Relaxed structures from a DFT study of a regular Si-Si bond near the interface of SiO2 on relaxed Si0.25Ge0.75(001)

They can include metastable forms and reference structures, such as a clean host or a free molecule. Learned potentials proposed many of the starting structures, and made any amorphous part.

A reaction's end (Ge70H6O72Si66), relaxed in HSE06:
214
Lattice="11.2212 0 0 0 11.2212 0 0.0683 0.5976 30.4881" pbc="T T T"
H 2.724 8.522 0.041
O 10.697 5.671 0.201
O 11.096 0.308 0.389
H 6.852 4.039 0.372
Ge 1.706 7.487 0.509
O 5.348 9.243 0.464
O 3.559 11.076 0.471
Ge 6.603 1.116 0.596
Si 4.784 4.821 0.74
Si 6.696 6.366 0.741
Si 0.948 1.47 0.794
Si 9.746 4.515 0.833
Si 10.055 10.354 0.847
Si 5.879 8.346 1.731
Si 2.721 0.346 1.821
Ge 2.885 5.822 1.862
Ge 5.545 2.88 2.015
Ge 0.074 8.628 1.978
Ge 8.325 0.162 2.068
Ge 11.074 3.033 2.112
Ge 8.324 5.665 2.291
Ge 1.46 4.404 3.344
Ge 4.293 7.242 3.289
Ge 7.028 9.793 3.347
Ge 1.551 10.009 3.329
Ge 4.088 1.545 3.398
Ge 9.836 7.226 3.413
Ge 9.705 1.598 3.515
Ge 6.993 4.149 3.583
Si 2.905 8.607 4.746
Ge 5.563 11.273 4.713
Ge 0.02 0.13 4.754
Si 2.792 2.996 4.794
Ge 5.569 5.725 4.787
Ge 0.016 5.767 4.784
Si 8.463 8.574 4.829
Si 8.425 2.922 4.996
Ge 1.462 7.209 6.125
Ge 6.982 1.467 6.194
Ge 1.404 1.584 6.16
Si 4.172 4.348 6.178
Si 9.845 4.365 6.21
Ge 7.047 7.145 6.155
Si 4.21 9.946 6.175
Si 9.841 9.959 6.165
Ge 5.581 2.946 7.558
Ge 11.224 2.972 7.589
Ge 8.449 5.749 7.588
Ge 2.812 5.759 7.564
Ge 0.019 8.584 7.559
Ge 5.619 8.572 7.551
Ge 8.45 11.322 7.58
Ge 2.83 11.366 7.554
Ge 4.194 1.567 9.016
Ge 9.82 1.557 9.002
Ge 1.428 4.349 9.009
Ge 7.04 4.318 8.992
Ge 4.209 7.179 8.986
Ge 9.822 7.187 9.008
Ge 7.041 9.936 9.004
Ge 1.44 9.96 9.007
Si 2.835 2.986 10.403
Si 8.457 2.957 10.39
Ge 5.601 5.739 10.382
Ge 11.208 5.733 10.406
Si 2.847 8.575 10.396
Si 8.426 8.577 10.398
Ge 5.63 11.366 10.406
Ge 11.234 11.365 10.42
Si 9.796 9.952 11.743
Ge 1.454 1.602 11.8
Ge 7.072 1.589 11.794
Si 9.811 4.319 11.777
Si 4.203 4.357 11.771
Ge 1.443 7.149 11.762
Ge 7.02 7.171 11.771
Si 4.229 9.952 11.757
Ge 8.416 5.716 13.143
Ge 11.173 8.539 13.089
Ge 5.648 3.047 13.162
Ge 11.235 3.005 13.216
Ge 2.821 5.71 13.205
Ge 5.58 8.566 13.19
Ge 2.903 11.38 13.151
Ge 8.478 11.359 13.185
Ge 1.386 9.955 14.417
Ge 4.335 1.6 14.581
Ge 9.835 1.598 14.634
Ge 9.827 7.086 14.551
Ge 4.133 7.184 14.638
Ge 7.079 9.916 14.579
Ge 1.441 4.339 14.726
Ge 6.993 4.454 14.682
Si 8.508 8.529 15.929
Si 2.655 8.596 15.915
Ge 0.086 11.351 15.946
Si 2.881 2.871 16.04
Si 8.427 3.018 15.986
Ge 5.755 11.366 16
Ge 11.234 5.817 16.127
Ge 5.568 5.919 16.139
Ge 3.764 10.372 17.029
Si 2.043 0.866 17.123
Si 10.31 9.52 17.102
Si 0.825 7.837 17.246
Si 7.217 1.554 17.342
Si 4.266 4.294 17.372
Si 7.067 7.388 17.425
Ge 9.909 4.204 17.483
H 10.929 3.158 17.962
O 8.416 0.916 18.298
O 7.763 6.28 18.377
Si 5.547 2.671 18.534
O 3.306 5.077 18.492
O 6.498 8.547 18.454
H 3.963 10.01 18.498
O 9.899 9.962 18.637
O 1.862 0.826 18.781
O 1.017 7.708 18.892
O 4.363 1.612 18.957
Si 8.892 5.501 19.224
Si 9.017 11.094 19.379
O 0.908 5.229 19.65
Si 2.936 1.599 19.715
Si 2.397 4.636 19.758
O 9.955 6.6 19.784
O 2.295 3.056 19.861
O 6.21 3.184 19.917
Si 6.663 9.164 19.945
Si 0.335 6.71 19.966
O 7.72 10.376 20.035
O 9.976 0.625 20.471
O 8.155 4.821 20.503
O 5.221 9.7 20.481
Si 6.711 4.268 20.982
O 5.593 5.432 21.047
O 7.15 8.012 20.99
O 3.209 1.009 21.177
O 3 5.148 21.151
O 3.993 7.528 21.285
O 0.69 7.176 21.466
Si 4.238 5.99 21.708
Si 4.441 9.012 21.733
Si 10.585 11.497 21.943
O 3.153 9.851 22.201
O 10.082 9.988 22.184
O 0.975 11.48 22.175
O 6.856 3.501 22.38
Si 2.581 11.365 22.374
Si 6.95 8.006 22.598
O 5.565 8.817 22.909
O 9.952 1.284 23.029
Si 0.52 6.914 23.046
O 6.899 6.497 23.153
O 11.009 5.503 23.326
O 4.225 5.829 23.315
O 8.175 8.681 23.349
Si 9.686 9.156 23.493
O 10.779 8.014 23.707
O 3.119 0.668 23.808
O 1.935 6.978 23.805
Si 6.596 3.066 23.905
O 5.245 2.208 24.062
O 7.778 2.069 24.349
Si 9.384 1.986 24.366
O 9.961 3.468 24.434
Si 3.222 6.306 24.493
Si 10.174 5.033 24.627
Si 7.182 5.936 24.649
O 6.562 4.44 24.78
O 8.78 5.826 24.808
O 9.661 10.059 24.794
Si 4.114 1.388 24.87
O 2.841 5.023 25.377
O 3.947 7.401 25.428
O 9.823 1.21 25.715
O 3.241 2.461 25.689
O 6.541 7.006 25.696
O 11.048 5.299 25.954
Si 10.224 10.899 26.006
O 4.769 11.584 25.956
O 0.614 10.756 26.113
Si 3.277 3.885 26.424
Si 5.203 7.604 26.427
O 5.219 9.166 26.866
O 4.718 4.192 27.079
Si 4.508 10.588 27.22
O 9.58 10.303 27.365
O 2.9 10.456 27.374
Si 10.786 5.177 27.535
Si 1.419 11.052 27.49
O 1.312 1.412 27.747
O 2.26 3.846 27.652
O 9.286 5.731 27.834
O 5.031 6.721 27.773
O 10.976 3.631 28.027
O 6.899 4.825 28.241
Si 5.315 5.182 28.2
Si 1.173 2.896 28.343
O 0.634 6.129 28.303
Si 10.308 9.777 28.707
O 0.634 10.289 28.684
O 5.029 11.148 28.67
O 10.39 8.182 28.877
Si 8.173 5.496 28.982
Si 0.248 7.137 29.516
O 4.623 4.97 29.648
O 7.57 6.816 29.752
H 7.365 2.313 29.854
O 1.485 2.826 29.918
O 9.48 10.383 29.946
O 8.977 4.527 30.037
Si 5.076 11.29 30.308
H 6.824 4.091 30.36

A reaction's end (Ge70H6O72Si66), relaxed in HSE06:
214
Lattice="11.2212 0 0 0 11.2212 0 0.0683 0.5976 30.4881" pbc="T T T"
O 10.61 5.511 0.062
O 11.174 0.338 0.37
O 5.46 9.311 0.445
Ge 6.704 1.209 0.453
Si 4.435 4.709 0.468
Ge 1.639 7.44 0.471
O 3.636 11.104 0.454
Si 1.03 1.492 0.805
Si 10.101 10.417 0.845
Si 9.716 4.48 0.933
Si 7.095 6.614 0.956
H 6.088 5.652 1.51
Si 2.833 0.413 1.809
Ge 5.707 3.06 1.793
Si 5.937 8.47 1.767
Ge 2.807 5.796 1.866
Ge 8.355 0.247 2.027
Ge 0.154 8.716 1.97
Ge 11.116 3.02 2.131
Ge 8.637 5.815 2.47
Ge 4.303 7.273 3.207
Ge 4.251 1.703 3.274
Ge 1.641 10.09 3.317
Ge 1.446 4.431 3.392
Ge 7.086 9.901 3.363
Ge 9.731 1.623 3.528
Ge 7.079 4.28 3.506
Ge 10.05 7.384 3.555
Ge 0.072 0.174 4.749
Ge 5.625 0.173 4.689
Si 2.882 3.046 4.748
Ge 5.612 5.799 4.729
Si 2.963 8.652 4.719
Ge 0.116 5.828 4.886
Si 8.525 8.674 4.851
Si 8.45 2.998 4.961
Ge 1.482 1.634 6.124
Si 4.236 4.412 6.147
Ge 7.093 7.205 6.125
Si 4.267 10.02 6.13
Ge 7.04 1.545 6.196
Si 9.874 4.418 6.211
Ge 1.569 7.274 6.172
Si 9.903 10.029 6.192
Ge 2.878 0.184 7.536
Ge 5.625 3.008 7.549
Ge 5.67 8.64 7.52
Ge 8.505 0.174 7.587
Ge 0.063 3.019 7.559
Ge 2.904 5.806 7.581
Ge 8.477 5.802 7.58
Ge 0.072 8.63 7.571
Ge 4.235 1.613 8.999
Ge 9.884 1.616 8.999
Ge 1.48 4.395 8.992
Ge 7.079 4.37 8.992
Ge 4.283 7.241 8.986
Ge 9.862 7.229 9.001
Ge 1.491 10.01 9.007
Ge 7.089 9.988 8.99
Si 2.872 3.021 10.393
Si 8.501 3.002 10.382
Ge 0.025 5.765 10.393
Ge 5.649 5.787 10.388
Si 2.892 8.615 10.391
Si 8.463 8.617 10.389
Ge 0.057 11.406 10.419
Ge 5.665 11.405 10.392
Ge 1.48 7.181 11.749
Si 9.835 9.985 11.734
Ge 1.494 1.639 11.8
Ge 7.112 1.622 11.78
Si 4.238 4.394 11.76
Si 9.85 4.356 11.773
Ge 7.065 7.21 11.776
Si 4.269 9.989 11.752
Ge 5.68 3.074 13.147
Ge 8.452 5.744 13.145
Ge 11.203 8.56 13.08
Ge 2.932 11.403 13.149
Ge 0.041 3.032 13.214
Ge 2.847 5.735 13.198
Ge 5.609 8.593 13.188
Ge 8.506 11.381 13.175
Ge 1.414 9.969 14.412
Ge 4.364 1.625 14.568
Ge 9.859 1.617 14.625
Ge 9.861 7.108 14.554
Ge 4.155 7.206 14.634
Ge 7.112 9.932 14.575
Ge 1.466 4.364 14.723
Ge 7.021 4.472 14.674
Si 8.524 8.533 15.933
Si 2.671 8.605 15.922
Ge 0.099 11.357 15.933
Si 2.899 2.883 16.025
Si 8.442 3.025 15.981
Ge 5.775 11.379 15.981
Ge 11.255 5.83 16.137
Ge 5.58 5.923 16.131
Ge 3.787 10.387 17.014
Si 2.057 0.872 17.099
Si 10.325 9.527 17.099
Si 7.22 1.56 17.331
Si 0.839 7.846 17.266
Si 4.272 4.3 17.367
Si 7.078 7.372 17.426
Ge 9.924 4.202 17.481
H 10.947 3.154 17.951
O 8.405 0.912 18.294
O 7.756 6.246 18.372
Si 5.543 2.667 18.522
O 3.302 5.078 18.483
O 6.51 8.517 18.469
H 3.994 10.039 18.485
O 9.902 9.967 18.631
O 1.862 0.818 18.755
O 1.008 7.712 18.918
O 4.36 1.612 18.958
Si 8.887 5.477 19.227
Si 9.005 11.087 19.371
O 0.902 5.225 19.64
Si 2.924 1.591 19.7
Si 2.39 4.627 19.742
O 2.279 3.047 19.833
O 9.94 6.589 19.776
O 6.22 3.169 19.902
Si 0.318 6.698 19.975
Si 6.663 9.143 19.956
O 7.716 10.358 20.029
O 9.955 0.612 20.47
O 8.154 4.801 20.514
O 5.215 9.683 20.47
Si 6.709 4.236 20.985
O 7.14 8.008 21.027
O 2.997 5.117 21.142
O 5.595 5.402 21.061
O 3.167 0.993 21.163
O 3.994 7.495 21.241
O 0.637 7.125 21.493
Si 4.23 5.967 21.697
Si 4.414 8.984 21.7
Si 10.547 11.462 21.941
O 3.098 9.802 22.125
O 10.023 9.959 22.184
O 0.936 11.435 22.163
Si 2.542 11.314 22.337
O 6.832 3.444 22.373
Si 6.905 8.006 22.633
O 5.508 8.809 22.908
O 9.917 1.244 23.03
Si 0.455 6.882 23.075
O 6.835 6.501 23.199
O 4.195 5.835 23.303
O 10.941 5.485 23.403
O 8.116 8.689 23.404
Si 9.638 9.149 23.512
O 10.724 8 23.719
O 3.101 0.568 23.777
O 1.878 6.939 23.815
Si 6.546 2.999 23.893
O 5.178 2.166 24.055
Si 9.304 1.941 24.347
O 7.694 1.956 24.334
O 9.78 3.457 24.352
Si 3.16 6.239 24.479
Si 10.056 4.991 24.66
Si 7.1 5.895 24.68
O 6.535 4.375 24.763
O 9.655 10.066 24.803
Si 4.079 1.288 24.85
O 8.699 5.839 24.86
O 2.781 4.891 25.264
O 3.844 7.3 25.48
O 9.791 1.222 25.713
O 3.165 2.319 25.683
O 6.427 6.897 25.771
O 4.753 11.471 25.917
O 10.865 5.121 26.039
Si 10.204 10.914 26.018
O 0.595 10.783 26.133
Si 3.208 3.779 26.344
Si 5.084 7.486 26.499
O 5.129 9.052 26.932
O 4.673 4.088 26.963
Si 4.486 10.523 27.221
O 9.557 10.317 27.377
O 2.879 10.444 27.4
Si 1.397 11.027 27.522
O 2.167 3.809 27.554
Si 10.649 5.076 27.628
O 1.275 1.372 27.847
O 4.862 6.57 27.819
O 9.134 5.517 28.034
O 10.934 3.576 28.2
Si 5.108 5.01 28.217
O 0.506 6.14 28.221
Si 1.17 2.877 28.39
O 6.679 4.759 28.539
O 5.053 11.132 28.633
Si 10.271 9.767 28.718
O 0.617 10.206 28.68
O 10.274 8.17 28.908
Si 8.002 5.419 29.19
O 4.207 4.568 29.498
Si 0.147 7.098 29.479
H 7.508 2.277 29.689
O 1.586 2.864 29.944
O 7.557 6.845 29.87
O 9.497 10.428 29.963
Si 5.146 11.338 30.263
O 8.629 4.495 30.387
H 5.029 6.579 30.386
H 2.759 9.007 30.423
